Relaxed structures: Ba3Be3As2PH3

Biaxial strain was applied to Ba3Be3As2PH3 in the (10-10) plane. Positive strain is tensile. Indices refer to the conventional cell of the ordered crystal (R3). On the hexagonal axes of the simpler crystal in which As and P aren't told apart, (10-10) is of the type {11-20}. The atoms and the rest of the lattice relaxed, so that the only stress is the imposed one.

Ba3Be3As2PH3 (R3), +0.8% biaxial strain in the (10-10) plane, relaxed in HSE06 (VASP):
12
Lattice="-5.0178 -3.5565 -2.0297 -5.0179 0 4.0594 -5.0178 3.5565 -2.0297" pbc="T T T"
Be -7.263 -1.235 -2.092
H -5.808 -1.208 -2.051
As -7.675 1.186 -2.03
Ba -5.044 3.545 -2.017
As -7.691 -2.371 0
Ba -10.06 0.028 0.01
Ba -5.043 0.005 -0.022
H -5.808 2.363 0.031
Be -7.263 2.331 0.068
H -5.808 -1.156 2.021
Be -7.263 -1.114 2.024
P -7.679 1.184 2.03

Ba3Be3As2PH3 (R3), +0.8% biaxial strain in the (10-10) plane, relaxed in PBEsol (GPAW):
12
Lattice="-4.9631 -3.5425 -2.0216 -4.9631 0 4.0432 -4.9631 3.5425 -2.0216" pbc="T T T"
Be -7.204 -1.228 -2.083
H -5.732 -1.203 -2.039
As -7.585 1.181 -2.022
Ba -4.99 3.531 -2.011
As -7.599 -2.362 0
Ba -9.95 0.025 0.01
Ba -4.988 0.006 -0.021
H -5.732 2.355 0.027
Be -7.204 2.324 0.067
H -5.732 -1.156 2.012
Be -7.205 -1.11 2.016
P -7.585 1.179 2.022

Ba3Be3As2PH3 (R3), +0.8% biaxial strain in the (10-10) plane, relaxed in r2SCAN (VASP):
12
Lattice="-5.0459 -3.5724 -2.0383 -5.0459 0 4.0765 -5.0459 3.5724 -2.0382" pbc="T T T"
Be -7.301 -1.243 -2.102
H -5.849 -1.214 -2.061
As -7.718 1.192 -2.038
Ba -5.066 3.561 -2.024
As -7.735 -2.381 0
Ba -10.111 0.029 0.009
Ba -5.065 0.005 -0.023
H -5.849 2.373 0.032
Be -7.301 2.34 0.07
H -5.849 -1.159 2.03
Be -7.302 -1.118 2.032
P -7.721 1.189 2.038

Ba3Be3As2PH3 (R3), +1.6% biaxial strain in the (10-10) plane, relaxed in HSE06 (VASP):
12
Lattice="-5.0577 -3.5847 -2.0223 -5.0577 0 4.0448 -5.0577 3.5847 -2.0224" pbc="T T T"
Be -7.317 -1.254 -2.085
H -5.859 -1.218 -2.045
As -7.736 1.196 -2.023
As -7.752 -2.39 0.001
Ba -10.138 0.036 0.009
Ba -5.081 0.012 -0.023
Ba -0.026 -0.004 0.013
H -5.859 2.381 0.032
Be -7.317 2.342 0.069
H -5.859 -1.164 2.014
Be -7.318 -1.128 2.016
P -7.741 1.191 2.022

Ba3Be3As2PH3 (R3), +1.6% biaxial strain in the (10-10) plane, relaxed in PBEsol (GPAW):
12
Lattice="-5.0025 -3.5706 -2.0142 -5.0025 0 4.0285 -5.0025 3.5706 -2.0142" pbc="T T T"
Be -7.257 -1.244 -2.076
H -5.782 -1.213 -2.033
As -7.645 1.19 -2.015
As -7.66 -2.382 0.001
Ba -10.027 0.033 0.01
Ba -5.026 0.013 -0.021
Ba -0.027 -0.004 0.011
H -5.782 2.373 0.028
Be -7.258 2.336 0.067
H -5.783 -1.165 2.005
Be -7.258 -1.122 2.009
P -7.646 1.185 2.014

Ba3Be3As2PH3 (R3), +1.6% biaxial strain in the (10-10) plane, relaxed in r2SCAN (VASP):
12
Lattice="-5.086 -3.6007 -2.0305 -5.0859 -0.0002 4.0612 -5.086 3.6009 -2.0309" pbc="T T T"
Be -7.356 -1.262 -2.095
H -5.9 -1.223 -2.055
As -7.78 1.203 -2.031
Ba -5.105 3.597 -2.017
As -7.797 -2.399 0
Ba -10.189 0.037 0.009
Ba -5.103 0.012 -0.023
H -5.9 2.392 0.032
Be -7.356 2.35 0.07
H -5.9 -1.167 2.022
Be -7.357 -1.133 2.024
P -7.783 1.196 2.03

Ba3Be3As2PH3 (R3), +2.4% biaxial strain in the (10-10) plane, relaxed in HSE06 (VASP):
12
Lattice="-5.0975 -3.6129 -2.0151 -5.0975 0 4.0301 -5.0975 3.6129 -2.0151" pbc="T T T"
Be -7.371 -1.273 -2.078
H -5.909 -1.227 -2.039
As -7.797 1.206 -2.016
As -7.814 -2.408 0.001
Ba -10.215 0.045 0.009
Ba -5.119 0.02 -0.023
Ba -0.026 0.003 0.014
H -5.909 2.4 0.033
Be -7.371 2.35 0.069
H -5.909 -1.172 2.006
Be -7.373 -1.143 2.009
P -7.803 1.199 2.015

Ba3Be3As2PH3 (R3), +2.4% biaxial strain in the (10-10) plane, relaxed in PBEsol (GPAW):
12
Lattice="-5.0419 -3.5988 -2.007 -5.0419 0 4.0141 -5.0419 3.5987 -2.007" pbc="T T T"
Be -7.311 -1.261 -2.069
H -5.832 -1.222 -2.027
As -7.705 1.199 -2.008
As -7.721 -2.401 0.001
Ba -10.105 0.042 0.01
Ba -5.064 0.02 -0.021
Ba -0.027 0.003 0.012
H -5.832 2.391 0.029
Be -7.311 2.347 0.068
H -5.832 -1.174 1.998
Be -7.312 -1.135 2.001
P -7.707 1.192 2.007

Ba3Be3As2PH3 (R3), +2.4% biaxial strain in the (10-10) plane, relaxed in r2SCAN (VASP):
12
Lattice="-5.126 -3.6292 -2.0228 -5.1261 0.0001 4.0456 -5.126 3.6291 -2.0226" pbc="T T T"
Be -7.41 -1.283 -2.087
Ba -5.145 -3.626 -2.008
H -5.951 -1.232 -2.048
As -7.841 1.213 -2.023
As -7.859 -2.417 0.001
Ba -10.267 0.046 0.009
Ba -5.141 0.019 -0.023
H -5.95 2.411 0.034
Be -7.41 2.357 0.07
H -5.951 -1.175 2.014
Be -7.412 -1.149 2.017
P -7.846 1.205 2.023

Ba3Be3As2PH3 (R3), +2.4% biaxial strain in the (10-10) plane, other dimensions held, relaxed in HSE06 (VASP):
12
Lattice="-5.0975 -3.6129 -2.037 -5.0975 0 4.0741 -5.0975 3.6129 -2.037" pbc="T T T"
Be -7.37 -1.268 -2.102
H -5.908 -1.227 -2.062
As -7.799 1.206 -2.037
As -7.815 -2.408 0
Ba -10.217 0.038 0.009
Ba -5.12 0.012 -0.023
Ba -0.025 -0.004 0.014
H -5.908 2.399 0.033
Be -7.37 2.356 0.071
H -5.908 -1.17 2.029
Be -7.371 -1.136 2.031
P -7.805 1.201 2.037

Ba3Be3As2PH3 (R3), +2.4% biaxial strain in the (10-10) plane, other dimensions held, relaxed in PBEsol (GPAW):
12
Lattice="-5.0419 -3.5987 -2.029 -5.0419 0 4.0581 -5.0419 3.5987 -2.029" pbc="T T T"
Be -7.309 -1.257 -2.093
H -5.831 -1.222 -2.049
As -7.707 1.2 -2.03
As -7.723 -2.4 0.001
Ba -10.107 0.035 0.01
Ba -5.066 0.013 -0.022
Ba -0.027 -0.003 0.012
H -5.83 2.391 0.029
Be -7.309 2.351 0.069
H -5.831 -1.172 2.02
Be -7.31 -1.131 2.023
P -7.709 1.195 2.029

Ba3Be3As2PH3 (R3), +2.4% biaxial strain in the (10-10) plane, other dimensions held, relaxed in r2SCAN (VASP):
12
Lattice="-5.126 -3.6291 -2.0462 -5.126 0 4.0923 -5.126 3.6291 -2.0462" pbc="T T T"
Be -7.409 -1.276 -2.113
H -5.95 -1.233 -2.072
As -7.843 1.214 -2.046
Ba -5.144 3.625 -2.031
As -7.86 -2.416 0
Ba -10.268 0.039 0.009
Ba -5.142 0.012 -0.024
H -5.95 2.41 0.034
Be -7.409 2.364 0.073
H -5.949 -1.174 2.038
Be -7.41 -1.142 2.04
P -7.848 1.206 2.046
